Relaxed structures: P-3m1 CaZn2P2(0001) on Fd-3m Ge(111)

1 cell of CaZn2P2(0001) on 1 of Ge(111), with [1-210] along [10-1]; the film is strained by −0.1% and −0.1% in the plane and +0.2% along its normal. The learned potential PET-MAD placed the film on the substrate, for up to three pairs of terminations. DFT then relaxed up to 6 Å on each side of the interface, with the rest of the substrate held and the rest of the film rigid, and the same atoms of each slab alone.

The interface (4 Ca, 14 Ge, 1 H, 8 P and 8 Zn atoms), relaxed in r2SCAN+rVV10:
35
Lattice="4.0008 0 0 -2.0004 3.4648 0 0 0 64" pbc="T T F"
H 2.011 1.156 7.26
Ge 2.009 1.157 8.801
Ge 0.008 2.312 9.581
Ge 0.007 2.311 12.025
Ge 0.007 0.001 12.848
Ge 0 0 15.297
Ge 2 1.155 16.113
Ge 2 1.155 18.563
Ge 0 2.31 19.38
Ge 0 2.31 21.83
Ge 0 0 22.646
Ge 3.995 0.001 25.101
Ge 1.996 1.155 25.924
Ge 1.998 1.152 28.383
Ge 0.003 2.303 29.187
Zn -0.003 2.3 31.665
P 2.002 3.452 32.256
Ca 2.001 1.142 34.056
P 0.001 2.297 35.874
Zn 2.005 3.449 36.566
Zn 0.004 2.294 38.376
P 2.005 3.449 39.082
Ca 2.005 1.139 40.872
P 0.004 2.294 42.661
Zn 2.005 3.449 43.367
Zn 0.004 2.294 45.178
P 2.005 3.449 45.883
Ca 2.005 1.139 47.673
P 0.004 2.294 49.462
Zn 2.005 3.449 50.168
Zn 0.004 2.294 51.979
P 2.005 3.449 52.674
Ca 2.004 1.139 54.445
P 0.003 2.292 56.358
Zn 2.003 3.448 56.715

The strained slab of P-3m1 CaZn2P2(0001) alone (4 Ca, 8 P and 8 Zn atoms), relaxed in r2SCAN+rVV10:
20
Lattice="4.0008 0 0 -2.0004 3.4648 0 0 0 38.4" pbc="T T F"
Zn -0.009 2.3 6.746
P 1.993 3.455 7.102
Ca 1.992 1.144 9.005
P -0.008 2.3 10.79
Zn 1.993 3.454 11.494
Zn -0.008 2.299 13.305
P 1.993 3.454 14.011
Ca 1.993 1.145 15.8
P -0.008 2.299 17.589
Zn 1.993 3.454 18.295
Zn -0.008 2.299 20.106
P 1.993 3.454 20.812
Ca 1.993 1.145 22.601
P -0.008 2.299 24.391
Zn 1.993 3.454 25.096
Zn -0.008 2.299 26.907
P 1.993 3.454 27.603
Ca 1.992 1.144 29.374
P -0.009 2.297 31.287
Zn 1.991 3.454 31.643
